Relaxed surfaces of YRh2 (Fd-3m)

Miller indices refer to the conventional cell with roughly a = 7.5 Å. A slab's termination, or an adsorbate's site, needn't be the most stable one. Unless it was free, the lattice is the bulk crystal's, which may come from another functional.

A (311) slab (32 Rh and 16 Y atoms), relaxed in RPBE:
48
Lattice="5.3759 0 0 0 17.8299 0 0 0 24.4692" pbc="T T F"
Rh 4.032 3.632 7.905
Y 4.032 16.791 8.54
Y 1.344 7.865 8.562
Rh 4.032 6.058 8.722
Rh 1.344 14.786 8.824
Y 1.344 4.3 8.915
Rh 2.705 1.576 8.952
Rh 5.359 1.576 8.952
Rh 0.041 10.668 9.019
Rh 2.647 10.668 9.019
Y 4.032 13.307 9.097
Rh 1.344 17.304 9.848
Rh 4.032 8.579 9.878
Y 4.032 3.674 10.738
Y 1.344 12.576 10.899
Rh 2.691 6.491 10.954
Rh 5.373 6.491 10.954
Rh 0.001 15.365 11.071
Rh 2.687 15.365 11.071
Rh 1.344 1.956 11.168
Rh 4.032 10.935 11.265
Y 4.032 0.46 11.425
Y 1.344 9.388 11.445
Rh 1.344 4.445 12.107
Rh 4.032 13.385 12.362
Y 4.032 8.442 13.025
Y 1.344 17.37 13.044
Rh 1.344 6.895 13.204
Rh 4.032 15.874 13.301
Rh 2.689 2.465 13.398
Rh 5.375 2.465 13.398
Rh 0.003 11.339 13.516
Rh 2.685 11.339 13.516
Y 4.032 5.254 13.571
Y 1.344 14.156 13.731
Rh 4.032 0.526 14.621
Rh 1.344 9.251 14.591
Y 1.344 4.523 15.373
Rh 2.729 7.162 15.45
Rh 5.335 7.162 15.45
Rh 0.017 16.254 15.517
Rh 2.671 16.254 15.517
Rh 4.032 3.044 15.646
Y 4.032 13.53 15.554
Rh 1.344 11.772 15.748
Y 1.344 1.039 15.929
Y 4.032 9.965 15.907
Rh 1.344 14.198 16.564

A (311) slab with N added as an adsorbate (1 N, 32 Rh and 16 Y atoms), relaxed in RPBE with the first 33 atoms held:
49
Lattice="5.3759 0 0 0 17.8299 0 0 0 24.4692" pbc="T T F"
Rh 4.032 3.632 6.655
Y 1.344 7.865 7.312
Y 4.032 16.791 7.29
Rh 4.032 6.058 7.472
Rh 1.344 14.786 7.574
Rh 2.705 1.576 7.702
Rh 5.359 1.576 7.702
Y 1.344 4.3 7.665
Rh 0.041 10.668 7.769
Rh 2.647 10.668 7.769
Y 4.032 13.307 7.847
Rh 4.032 8.579 8.628
Rh 1.344 17.304 8.598
Y 4.032 3.674 9.488
Y 1.344 12.576 9.649
Rh 2.691 6.491 9.704
Rh 5.373 6.491 9.704
Rh 0.001 15.365 9.821
Rh 2.687 15.365 9.821
Rh 1.344 1.956 9.918
Rh 4.032 10.935 10.015
Y 4.032 0.46 10.175
Y 1.344 9.388 10.195
Rh 1.344 4.445 10.857
Rh 4.032 13.385 11.112
Y 4.032 8.442 11.775
Y 1.344 17.37 11.794
Rh 1.344 6.895 11.954
Rh 2.689 2.465 12.148
Rh 5.375 2.465 12.148
Rh 4.032 15.874 12.051
Rh 0.003 11.339 12.266
Rh 2.685 11.339 12.266
Y 4.081 5.212 12.37
Y 1.344 14.149 12.493
Rh 4.003 0.456 13.34
Rh 1.329 9.273 13.321
Rh 2.764 7.245 14.187
Rh 5.361 7.194 14.203
Y 4.032 13.545 14.325
Rh 0.04 16.226 14.253
Rh 2.689 16.191 14.268
Y 1.458 4.462 14.357
Rh 4.063 2.815 14.459
Rh 1.346 11.781 14.495
Y 4.019 9.977 14.659
Y 1.34 1.117 14.824
Rh 1.343 14.179 15.37
N 0.278 2.979 15.451

A (311) slab with N added as an adsorbate (1 N, 32 Rh and 16 Y atoms), relaxed in RPBE with the first 33 atoms held:
49
Lattice="5.3759 0 0 0 17.8299 0 0 0 24.4692" pbc="T T F"
Rh 4.032 3.632 6.655
Y 1.344 7.865 7.312
Y 4.032 16.791 7.29
Rh 4.032 6.058 7.472
Rh 1.344 14.786 7.574
Rh 2.705 1.576 7.702
Rh 5.359 1.576 7.702
Y 1.344 4.3 7.665
Rh 0.041 10.668 7.769
Rh 2.647 10.668 7.769
Y 4.032 13.307 7.847
Rh 4.032 8.579 8.628
Rh 1.344 17.304 8.598
Y 4.032 3.674 9.488
Y 1.344 12.576 9.649
Rh 2.691 6.491 9.704
Rh 5.373 6.491 9.704
Rh 0.001 15.365 9.821
Rh 2.687 15.365 9.821
Rh 1.344 1.956 9.918
Rh 4.032 10.935 10.015
Y 4.032 0.46 10.175
Y 1.344 9.388 10.195
Rh 1.344 4.445 10.857
Rh 4.032 13.385 11.112
Y 4.032 8.442 11.775
Y 1.344 17.37 11.794
Rh 1.344 6.895 11.954
Rh 2.689 2.465 12.148
Rh 5.375 2.465 12.148
Rh 4.032 15.874 12.051
Rh 0.003 11.339 12.266
Rh 2.685 11.339 12.266
Y 4.032 5.255 12.205
Y 1.344 14.161 12.48
Rh 1.344 9.228 13.414
Rh 4.032 0.592 13.467
Y 1.344 4.522 14.125
Rh 2.703 6.996 14.218
Rh 5.361 6.996 14.218
Y 4.032 13.476 14.296
Rh 0.014 16.276 14.267
Rh 2.674 16.276 14.267
Rh 4.032 3.343 14.356
Rh 1.344 11.752 14.501
N 4.032 5.428 14.614
Y 1.344 1.029 14.698
Y 4.032 9.849 14.675
Rh 1.344 14.206 15.284

A (100) slab with N added as an adsorbate (1 N, 16 Rh and 8 Y atoms), relaxed in RPBE with the first 13 atoms held:
25
Lattice="7.6027 0 0 0 7.6027 0 0 0 22.9027" pbc="T T F"
Y 0.95 6.652 6.701
Rh 0.273 1.723 7.459
Rh 1.628 3.979 7.459
Rh 3.623 5.975 7.459
Rh 5.88 7.33 7.459
Y 3.136 1.236 8.137
Y 6.367 4.467 8.137
Rh 5.815 1.788 9.227
Rh 3.689 3.914 9.227
Rh 1.869 5.734 9.455
Rh 0.032 7.571 9.455
Y 0.95 2.851 10.201
Y 4.752 6.652 10.201
Rh 3.832 1.934 10.976
Rh 5.687 3.769 10.981
Rh 2.004 0.116 11.143
Rh 7.493 5.606 11.182
Y 6.918 0.72 12.245
Y 2.567 5.151 12.371
Rh 4.124 0.207 12.969
Rh 2.135 1.999 13.022
Rh 5.44 5.526 12.967
Rh 7.49 3.68 13.063
Y 4.743 2.93 13.765
N 1.625 3.623 13.829

A (100) slab with N added as an adsorbate (1 N, 16 Rh and 8 Y atoms), relaxed in RPBE with the first 13 atoms held:
25
Lattice="7.6027 0 0 0 7.6027 0 0 0 22.9027" pbc="T T F"
Y 0.95 6.652 6.701
Rh 0.273 1.723 7.459
Rh 1.628 3.979 7.459
Rh 3.623 5.975 7.459
Rh 5.88 7.33 7.459
Y 3.136 1.236 8.137
Y 6.367 4.467 8.137
Rh 5.815 1.788 9.227
Rh 3.689 3.914 9.227
Rh 1.869 5.734 9.455
Rh 0.032 7.571 9.455
Y 0.95 2.851 10.201
Y 4.752 6.652 10.201
Rh 3.834 1.92 10.941
Rh 2.027 0.114 11.02
Rh 5.729 3.779 10.983
Rh 7.52 5.641 11.149
Y 6.771 0.875 12.218
Rh 4.101 0.156 12.923
Rh 5.534 5.599 12.949
Rh 1.932 1.757 13
Rh 7.6 3.723 12.988
Y 2.025 5.806 13.053
Y 4.297 3.217 13.51
N 1.928 3.595 13.584

A (100) slab (16 Rh and 8 Y atoms), relaxed in RPBE with the first 13 atoms held:
24
Lattice="7.6027 0 0 0 7.6027 0 0 0 22.9027" pbc="T T F"
Y 0.95 6.652 6.701
Rh 0.273 1.723 7.459
Rh 1.628 3.979 7.459
Rh 3.623 5.975 7.459
Rh 5.88 7.33 7.459
Y 3.136 1.236 8.137
Y 6.367 4.467 8.137
Rh 5.815 1.788 9.227
Rh 3.689 3.914 9.227
Rh 1.869 5.734 9.455
Rh 0.032 7.571 9.455
Y 0.95 2.851 10.201
Y 4.752 6.652 10.201
Rh 3.833 1.932 10.948
Rh 5.67 3.77 10.949
Rh 2.013 0.113 11.178
Rh 7.49 5.59 11.178
Y 6.935 0.668 12.266
Y 2.565 5.038 12.266
Rh 4.075 0.181 12.946
Rh 2.077 2.176 12.944
Rh 7.423 3.528 12.947
Rh 5.425 5.525 12.945
Y 4.75 2.854 13.704

A (111) slab with N added as an adsorbate (1 N, 16 Rh and 8 Y atoms), relaxed in RPBE with the first 15 atoms held:
25
Lattice="5.3759 0 0 0 9.3114 0 0 0 24.0789" pbc="T T F"
Rh 4.032 2.233 6.462
Y 1.344 3.477 6.985
Y 4.032 8.796 7.091
Rh 4.032 3.902 8.584
Rh 0.015 6.24 8.579
Rh 2.673 6.24 8.579
Rh 1.344 8.534 8.633
Rh 2.696 1.55 8.725
Rh 5.368 1.55 8.725
Y 1.344 3.894 10.235
Y 4.032 8.524 10.328
Rh 4.032 5.478 10.728
Rh 1.344 0.729 10.851
Y 4.032 2.314 11.344
Y 1.344 6.995 11.251
Rh 0.015 4.689 12.854
Rh 2.673 4.689 12.854
Rh 1.344 2.346 13
Rh 4.033 6.946 13.027
Rh 0.035 0.05 13.147
Rh 2.654 0.051 13.146
N 4.032 8.487 14.193
Y 4.03 2.809 14.597
Y 1.348 6.693 14.56
Rh 1.344 4.041 15.152

A (111) slab with N added as an adsorbate (1 N, 16 Rh and 8 Y atoms), relaxed in RPBE with the first 15 atoms held:
25
Lattice="5.3759 0 0 0 9.3114 0 0 0 24.0789" pbc="T T F"
Rh 4.032 2.233 6.462
Y 1.344 3.477 6.985
Y 4.032 8.796 7.091
Rh 4.032 3.902 8.584
Rh 0.015 6.24 8.579
Rh 2.673 6.24 8.579
Rh 1.344 8.534 8.633
Rh 2.696 1.55 8.725
Rh 5.368 1.55 8.725
Y 1.344 3.894 10.235
Y 4.032 8.524 10.328
Rh 4.032 5.478 10.728
Rh 1.344 0.729 10.851
Y 4.032 2.314 11.344
Y 1.344 6.995 11.251
Rh 0.021 4.785 12.836
Rh 2.666 4.785 12.836
Rh 1.344 2.483 12.919
Rh 4.032 7.033 12.853
Rh 0.021 0.024 13.043
Rh 2.666 0.024 13.044
N 4.031 1.243 13.654
Y 1.343 6.893 14.454
Y 4.031 3.137 14.738
Rh 1.344 4.156 15.116
